Relaxed structures from a DFT study of RuCp(CO) adsorbed on Ru(10-15)

They can include metastable forms and reference structures, such as a clean host or a free molecule. Learned potentials proposed many of the starting structures, and made any amorphous part.

A slab (C6H5ORu81), relaxed in rev-vdW-DF2 with the first 40 atoms held:
93
Lattice="12.5651 0 0 -1.1695 10.7792 0 0 0 25" pbc="T T F"
Ru 6.883 0.747 6
Ru 6.591 3.442 6
Ru 6.299 6.136 6
Ru 6.006 8.831 6
Ru 0.308 0.034 6.134
Ru 0.016 2.728 6.134
Ru -0.276 5.423 6.134
Ru -0.569 8.118 6.134
Ru 4.544 1.856 6.803
Ru 4.252 4.551 6.803
Ru 3.96 7.246 6.803
Ru 3.667 9.941 6.803
Ru 10.535 1.143 6.937
Ru 10.242 3.838 6.937
Ru 9.95 6.533 6.937
Ru 9.657 9.227 6.937
Ru 2.498 0.271 7.607
Ru 2.205 2.966 7.607
Ru 1.913 5.661 7.607
Ru 1.621 8.355 7.607
Ru 8.196 2.252 7.741
Ru 7.903 4.947 7.741
Ru 7.611 7.642 7.741
Ru 7.318 10.337 7.741
Ru 0.159 1.381 8.411
Ru -0.134 4.075 8.411
Ru -0.426 6.77 8.411
Ru -0.718 9.465 8.411
Ru 6.149 0.667 8.544
Ru 5.857 3.362 8.544
Ru 5.564 6.057 8.544
Ru 5.272 8.752 8.544
Ru 10.385 2.49 9.214
Ru 10.092 5.185 9.214
Ru 9.8 7.88 9.214
Ru 9.508 10.574 9.214
Ru 3.81 1.777 9.348
Ru 3.518 4.471 9.348
Ru 3.225 7.166 9.348
Ru 2.933 9.861 9.348
Ru 8.339 0.909 10.004
Ru 8.055 3.6 10.007
Ru 7.754 6.29 10.003
Ru 7.456 8.989 9.989
Ru 1.764 0.19 10.123
Ru 1.48 2.886 10.115
Ru 1.188 5.582 10.116
Ru 0.887 8.277 10.125
Ru 5.999 2.021 10.801
Ru 5.709 4.705 10.801
Ru 5.418 7.409 10.8
Ru 5.126 10.095 10.799
Ru 11.974 1.298 10.945
Ru 11.672 3.993 10.939
Ru 11.388 6.691 10.947
Ru 11.105 9.385 10.933
Ru 3.632 3.122 11.642
Ru 3.047 8.509 11.634
Ru 3.927 0.424 11.655
Ru 9.623 2.407 11.734
Ru 9.33 5.102 11.734
Ru 3.345 5.819 11.651
Ru 9.05 7.722 11.72
Ru 8.745 10.567 11.721
Ru 1.606 1.568 12.316
Ru 1.277 4.229 12.319
Ru 1.022 6.895 12.32
Ru 0.717 9.62 12.315
Ru 7.534 0.847 12.476
Ru 7.258 3.516 12.474
Ru 6.954 6.181 12.478
Ru 6.674 8.905 12.602
Ru 11.9 2.67 13.088
Ru 11.609 5.333 13.087
Ru 5.303 1.945 13.233
Ru 5.011 4.627 13.233
Ru 4.693 7.3 13.241
Ru 11.274 8.043 13.153
Ru 4.391 10.048 13.237
Ru 10.991 10.736 13.158
Ru 8.948 9.157 13.788
C 7.102 8.95 14.612
C -0.501 8.721 15.12
C -0.62 10.192 15.114
H 1.399 0.076 15.277
H 0.441 8.205 15.306
C 10.774 8.187 15.463
C 10.59 10.518 15.456
O 6.565 8.886 15.671
C 9.849 9.286 15.721
H 11.427 0.718 15.799
H 10.597 7.167 15.803
H 9.049 9.225 16.459

A slab (C6H5ORu81), relaxed in rev-vdW-DF2 with the first 40 atoms held:
93
Lattice="12.5651 0 0 -1.1695 10.7792 0 0 0 25" pbc="T T F"
Ru 6.883 0.747 6
Ru 6.591 3.442 6
Ru 6.299 6.136 6
Ru 6.006 8.831 6
Ru 0.308 0.034 6.134
Ru 0.016 2.728 6.134
Ru -0.276 5.423 6.134
Ru -0.569 8.118 6.134
Ru 4.544 1.856 6.803
Ru 4.252 4.551 6.803
Ru 3.96 7.246 6.803
Ru 3.667 9.941 6.803
Ru 10.535 1.143 6.937
Ru 10.242 3.838 6.937
Ru 9.95 6.533 6.937
Ru 9.657 9.227 6.937
Ru 2.498 0.271 7.607
Ru 2.205 2.966 7.607
Ru 1.913 5.661 7.607
Ru 1.621 8.355 7.607
Ru 8.196 2.252 7.741
Ru 7.903 4.947 7.741
Ru 7.611 7.642 7.741
Ru 7.318 10.337 7.741
Ru 0.159 1.381 8.411
Ru -0.134 4.075 8.411
Ru -0.426 6.77 8.411
Ru -0.718 9.465 8.411
Ru 6.149 0.667 8.544
Ru 5.857 3.362 8.544
Ru 5.564 6.057 8.544
Ru 5.272 8.752 8.544
Ru 10.385 2.49 9.214
Ru 10.092 5.185 9.214
Ru 9.8 7.88 9.214
Ru 9.508 10.574 9.214
Ru 3.81 1.777 9.348
Ru 3.518 4.471 9.348
Ru 3.225 7.166 9.348
Ru 2.933 9.861 9.348
Ru 8.337 0.901 10.014
Ru 8.054 3.596 10.006
Ru 7.758 6.285 10.006
Ru 7.468 8.994 10.013
Ru 1.767 0.196 10.123
Ru 1.476 2.899 10.106
Ru 1.177 5.589 10.12
Ru 0.89 8.277 10.116
Ru 6.002 2.01 10.798
Ru 5.705 4.717 10.798
Ru 5.41 7.397 10.8
Ru 5.126 10.106 10.803
Ru 11.986 1.312 10.923
Ru 11.675 3.986 10.948
Ru 11.101 9.373 10.938
Ru 11.379 6.7 10.954
Ru 3.919 0.422 11.641
Ru 3.634 3.116 11.65
Ru 3.346 5.814 11.633
Ru 3.049 8.504 11.647
Ru 9.333 5.095 11.735
Ru 9.025 7.761 11.701
Ru 9.625 2.414 11.754
Ru 8.755 10.447 11.804
Ru 1.621 1.602 12.318
Ru 1.299 4.25 12.325
Ru 0.959 6.941 12.342
Ru 0.724 9.595 12.33
Ru 7.547 0.819 12.528
Ru 7.243 3.527 12.47
Ru 6.964 6.201 12.473
Ru 6.637 8.875 12.477
Ru 12.233 0.001 13.063
Ru 11.882 2.65 13.094
Ru 11.608 5.331 13.09
Ru 11.275 8.059 13.13
Ru 5.306 1.934 13.23
Ru 5.021 4.622 13.234
Ru 4.72 7.319 13.234
Ru 4.421 10.019 13.232
C 9.363 9.941 13.804
Ru 9.856 1.04 14.1
O 9.561 8.857 14.419
H 8.554 3.56 15.108
C 9.008 2.638 15.468
H 7.254 1.24 15.621
C 8.322 1.409 15.732
H 11.169 3.217 15.736
C 10.397 2.448 15.763
C 9.283 0.454 16.181
C 10.567 1.092 16.204
H 7.915 10.196 16.439
H 11.504 0.632 16.507

A slab (C6H5ORu81), relaxed in rev-vdW-DF2 with the first 40 atoms held:
93
Lattice="12.5651 0 0 -1.1695 10.7792 0 0 0 25" pbc="T T F"
Ru 6.883 0.747 6
Ru 6.591 3.442 6
Ru 6.299 6.136 6
Ru 6.006 8.831 6
Ru 0.308 0.034 6.134
Ru 0.016 2.728 6.134
Ru -0.276 5.423 6.134
Ru -0.569 8.118 6.134
Ru 4.544 1.856 6.803
Ru 4.252 4.551 6.803
Ru 3.96 7.246 6.803
Ru 3.667 9.941 6.803
Ru 10.535 1.143 6.937
Ru 10.242 3.838 6.937
Ru 9.95 6.533 6.937
Ru 9.657 9.227 6.937
Ru 2.498 0.271 7.607
Ru 2.205 2.966 7.607
Ru 1.913 5.661 7.607
Ru 1.621 8.355 7.607
Ru 8.196 2.252 7.741
Ru 7.903 4.947 7.741
Ru 7.611 7.642 7.741
Ru 7.318 10.337 7.741
Ru 0.159 1.381 8.411
Ru -0.134 4.075 8.411
Ru -0.426 6.77 8.411
Ru -0.718 9.465 8.411
Ru 6.149 0.667 8.544
Ru 5.857 3.362 8.544
Ru 5.564 6.057 8.544
Ru 5.272 8.752 8.544
Ru 10.385 2.49 9.214
Ru 10.092 5.185 9.214
Ru 9.8 7.88 9.214
Ru 9.508 10.574 9.214
Ru 3.81 1.777 9.348
Ru 3.518 4.471 9.348
Ru 3.225 7.166 9.348
Ru 2.933 9.861 9.348
Ru 8.339 0.909 10.004
Ru 8.055 3.601 10.007
Ru 7.754 6.29 10.003
Ru 7.456 8.99 9.988
Ru 1.764 0.19 10.123
Ru 1.48 2.886 10.115
Ru 1.188 5.582 10.116
Ru 0.887 8.277 10.125
Ru 5.999 2.021 10.801
Ru 5.709 4.705 10.801
Ru 5.418 7.409 10.8
Ru 5.126 10.095 10.799
Ru 11.974 1.298 10.945
Ru 11.672 3.993 10.939
Ru 11.388 6.691 10.947
Ru 11.105 9.385 10.933
Ru 3.632 3.122 11.642
Ru 3.046 8.509 11.634
Ru 3.927 0.424 11.655
Ru 9.623 2.407 11.734
Ru 9.33 5.102 11.734
Ru 3.345 5.819 11.651
Ru 9.05 7.721 11.72
Ru 8.745 10.567 11.721
Ru 1.606 1.568 12.316
Ru 1.277 4.229 12.319
Ru 1.022 6.894 12.32
Ru 0.717 9.62 12.315
Ru 7.534 0.847 12.476
Ru 7.258 3.516 12.474
Ru 6.954 6.181 12.478
Ru 6.674 8.905 12.602
Ru 11.9 2.669 13.088
Ru 11.609 5.333 13.087
Ru 5.303 1.945 13.233
Ru 5.011 4.627 13.233
Ru 4.692 7.3 13.241
Ru 11.273 8.042 13.153
Ru 4.391 10.048 13.236
Ru 10.992 10.736 13.158
Ru 8.947 9.157 13.789
C 7.101 8.945 14.611
C -0.505 8.716 15.121
C -0.617 10.187 15.114
H 1.404 0.068 15.276
H 0.435 8.196 15.309
C 10.767 8.188 15.464
C 10.594 10.52 15.456
O 6.564 8.876 15.67
C 9.848 9.291 15.721
H 11.435 0.722 15.799
H 10.587 7.169 15.804
H 9.046 9.234 16.46

A slab (C6H5ORu81), relaxed in rev-vdW-DF2 with the first 40 atoms held:
93
Lattice="12.5651 0 0 -1.1695 10.7792 0 0 0 25" pbc="T T F"
Ru 6.883 0.747 6
Ru 6.591 3.442 6
Ru 6.299 6.136 6
Ru 6.006 8.831 6
Ru 0.308 0.034 6.134
Ru 0.016 2.728 6.134
Ru -0.276 5.423 6.134
Ru -0.569 8.118 6.134
Ru 4.544 1.856 6.803
Ru 4.252 4.551 6.803
Ru 3.96 7.246 6.803
Ru 3.667 9.941 6.803
Ru 10.535 1.143 6.937
Ru 10.242 3.838 6.937
Ru 9.95 6.533 6.937
Ru 9.657 9.227 6.937
Ru 2.498 0.271 7.607
Ru 2.205 2.966 7.607
Ru 1.913 5.661 7.607
Ru 1.621 8.355 7.607
Ru 8.196 2.252 7.741
Ru 7.903 4.947 7.741
Ru 7.611 7.642 7.741
Ru 7.318 10.337 7.741
Ru 0.159 1.381 8.411
Ru -0.134 4.075 8.411
Ru -0.426 6.77 8.411
Ru -0.718 9.465 8.411
Ru 6.149 0.667 8.544
Ru 5.857 3.362 8.544
Ru 5.564 6.057 8.544
Ru 5.272 8.752 8.544
Ru 10.385 2.49 9.214
Ru 10.092 5.185 9.214
Ru 9.8 7.88 9.214
Ru 9.508 10.574 9.214
Ru 3.81 1.777 9.348
Ru 3.518 4.471 9.348
Ru 3.225 7.166 9.348
Ru 2.933 9.861 9.348
Ru 8.344 0.901 10.014
Ru 8.049 3.61 10.005
Ru 7.761 6.299 10.006
Ru 7.46 8.993 10.012
Ru 1.769 0.187 10.122
Ru 1.473 2.884 10.116
Ru 1.181 5.571 10.119
Ru 0.892 8.264 10.107
Ru 5.994 2.021 10.8
Ru 5.705 4.705 10.799
Ru 5.416 7.409 10.8
Ru 5.13 10.093 10.802
Ru 11.976 1.309 10.938
Ru 11.38 6.694 10.948
Ru 11.112 9.373 10.923
Ru 11.675 3.981 10.954
Ru 3.923 0.43 11.647
Ru 3.631 3.129 11.64
Ru 3.35 5.819 11.639
Ru 3.04 8.508 11.644
Ru 9.603 2.44 11.702
Ru 9.331 5.11 11.734
Ru 9.041 7.792 11.754
Ru 8.746 10.538 11.805
Ru 1.598 1.556 12.329
Ru 1.257 4.208 12.342
Ru 1.009 6.901 12.325
Ru 0.757 9.565 12.319
Ru 7.509 0.844 12.477
Ru 7.255 3.523 12.471
Ru 6.955 6.197 12.473
Ru 6.668 8.905 12.528
Ru 11.865 2.63 13.129
Ru 11.602 5.365 13.09
Ru 11.296 8.045 13.092
Ru 11.071 10.706 13.064
Ru 5.298 1.948 13.234
Ru 5.019 4.647 13.233
Ru 4.722 7.334 13.231
Ru 4.42 10.028 13.231
C 10.397 0.384 13.8
Ru 8.971 9.182 14.101
O 10.361 1.487 14.415
H 8.184 6.461 15.115
C 8.456 7.453 15.472
H 6.469 8.49 15.64
H 10.69 7.297 15.722
C 7.55 8.528 15.745
C 9.785 7.905 15.756
C 9.696 9.268 16.2
C 8.314 9.648 16.189
H 7.923 10.628 16.45
H 10.531 9.897 16.497

A slab (C6H5ORu81), relaxed in rev-vdW-DF2 with the first 40 atoms held:
93
Lattice="12.5651 0 0 -1.1695 10.7792 0 0 0 25" pbc="T T F"
Ru 6.883 0.747 6
Ru 6.591 3.442 6
Ru 6.299 6.136 6
Ru 6.006 8.831 6
Ru 0.308 0.034 6.134
Ru 0.016 2.728 6.134
Ru -0.276 5.423 6.134
Ru -0.569 8.118 6.134
Ru 4.544 1.856 6.803
Ru 4.252 4.551 6.803
Ru 3.96 7.246 6.803
Ru 3.667 9.941 6.803
Ru 10.535 1.143 6.937
Ru 10.242 3.838 6.937
Ru 9.95 6.533 6.937
Ru 9.657 9.227 6.937
Ru 2.498 0.271 7.607
Ru 2.205 2.966 7.607
Ru 1.913 5.661 7.607
Ru 1.621 8.355 7.607
Ru 8.196 2.252 7.741
Ru 7.903 4.947 7.741
Ru 7.611 7.642 7.741
Ru 7.318 10.337 7.741
Ru 0.159 1.381 8.411
Ru -0.134 4.075 8.411
Ru -0.426 6.77 8.411
Ru -0.718 9.465 8.411
Ru 6.149 0.667 8.544
Ru 5.857 3.362 8.544
Ru 5.564 6.057 8.544
Ru 5.272 8.752 8.544
Ru 10.385 2.49 9.214
Ru 10.092 5.185 9.214
Ru 9.8 7.88 9.214
Ru 9.508 10.574 9.214
Ru 3.81 1.777 9.348
Ru 3.518 4.471 9.348
Ru 3.225 7.166 9.348
Ru 2.933 9.861 9.348
Ru 8.345 0.909 10.007
Ru 8.049 3.601 10.002
Ru 7.761 6.295 10.011
Ru 7.462 8.99 10.017
Ru 1.767 0.196 10.111
Ru 1.479 2.886 10.111
Ru 1.181 5.585 10.11
Ru 0.89 8.278 10.116
Ru 6.005 2.013 10.797
Ru 5.695 4.69 10.796
Ru 5.417 7.407 10.804
Ru 5.121 10.091 10.799
Ru 11.978 1.298 10.944
Ru 11.675 4 10.935
Ru 11.1 9.384 10.943
Ru 11.381 6.698 10.96
Ru 3.925 0.421 11.649
Ru 3.637 3.13 11.642
Ru 3.346 5.813 11.633
Ru 3.043 8.509 11.646
Ru 9.623 2.414 11.729
Ru 9.353 5.08 11.713
Ru 8.749 10.538 11.731
Ru 9.046 7.796 11.797
Ru 1.603 1.554 12.322
Ru 1.285 4.233 12.32
Ru 1.008 6.918 12.328
Ru 0.697 9.616 12.327
Ru 7.545 0.823 12.473
Ru 7.256 3.486 12.466
Ru 6.947 6.153 12.502
Ru 6.655 8.925 12.551
Ru 11.909 2.694 13.076
Ru 11.629 5.342 13.092
Ru 11.315 8.062 13.113
Ru 11.043 10.743 13.106
Ru 5.308 1.935 13.229
Ru 4.99 4.615 13.238
Ru 4.676 7.333 13.237
Ru 4.422 10.024 13.232
C 8.284 7.481 13.775
Ru 8.939 9.283 14.071
O 7.944 6.486 14.439
H 9.484 1.28 14.998
H 12.133 0.633 15.204
C 10.101 10.719 15.342
C 9.879 0.336 15.369
C 10.18 9.402 15.948
C 7.957 10.056 15.955
H 11.097 8.848 16.133
H 6.878 10.046 16.09
C 8.861 9.006 16.308
H 8.582 8.048 16.74
